Relaxed crystal structures

Bi4SnS7 (P-3m1), relaxed in HSE06+D3:
{"group": "P-3m1", "cell": {"a": 3.981, "c": 21.445}, "sites": [["Bi", "2d", "1/3", "2/3", 0.1646], ["Bi", "2d", "1/3", "2/3", 0.4146], ["Sn", "1a", 0, 0, 0], ["S", "1b", 0, 0, 0.5], ["S", "2c", 0, 0, 0.2301], ["S", "2d", "1/3", "2/3", 0.6515], ["S", "2d", "1/3", "2/3", 0.9219]]}

Pb3(BO3)2 (C2/m), relaxed in HSE06+D3:
{"group": "C2/m", "cell": {"a": 6.328, "b": 5.383, "c": 9.603, "beta": 93.33}, "sites": [["Pb", "2a", 0, 0, 0], ["Pb", "4i", 0.2317, 0, 0.3539], ["B", "4i", 0.3192, 0, 0.7711], ["O", "4i", 0.4144, 0, 0.6453], ["O", "8j", 0.2384, 0.2794, 0.1702]]}

SrBi2Te4 (R-3m), relaxed in HSE06+D3:
{"group": "R-3m", "cell": {"a": 4.404, "c": 41.591}, "sites": [["Sr", "3a", 0, 0, 0], ["Bi", "6c", 0, 0, 0.4294], ["Te", "6c", 0, 0, 0.1357], ["Te", "6c", 0, 0, 0.2852]]}

TlBrF (Pm), relaxed in HSE06+D3:
{"group": "Pm", "cell": {"a": 5.934, "b": 3.875, "c": 6.728, "beta": 98.3}, "sites": [["Tl", "1a", 0, 0, 0], ["Tl", "1b", 0.3425, 0.5, 0.5419], ["Br", "1a", 0.6191, 0, 0.4135], ["Br", "1b", 0.4917, 0.5, 0.9216], ["F", "1a", 0.1582, 0, 0.606], ["F", "1b", 0.1103, 0.5, 0.2738]]}

TlBrF (P4/mbm), relaxed in HSE06+D3:
{"group": "P4/mbm", "cell": {"a": 6.059, "c": 8.727}, "sites": [["Tl", "2a", 0, 0, 0], ["Tl", "2c", 0, 0.5, 0.5], ["Br", "4e", 0, 0, 0.301], ["F", "4g", 0.1909, 0.6909, 0]]}

BaGa2I6 (R3), relaxed in HSE06+D3:
{"group": "R3", "cell": {"a": 7.467, "c": 23.05}, "sites": [["Ba", "3a", 0, 0, 0], ["Ga", "3a", 0, 0, 0.2797], ["Ga", "3a", 0, 0, 0.3845], ["I", "9b", -0.0039, 0.3574, 0.0927], ["I", "9b", 0.0011, 0.6485, 0.9046]]}

CaBi2Te4 (R-3m), relaxed in HSE06+D3:
{"group": "R-3m", "cell": {"a": 4.348, "c": 41.296}, "sites": [["Ca", "3a", 0, 0, 0], ["Bi", "6c", 0, 0, 0.4266], ["Te", "6c", 0, 0, 0.1338], ["Te", "6c", 0, 0, 0.289]]}
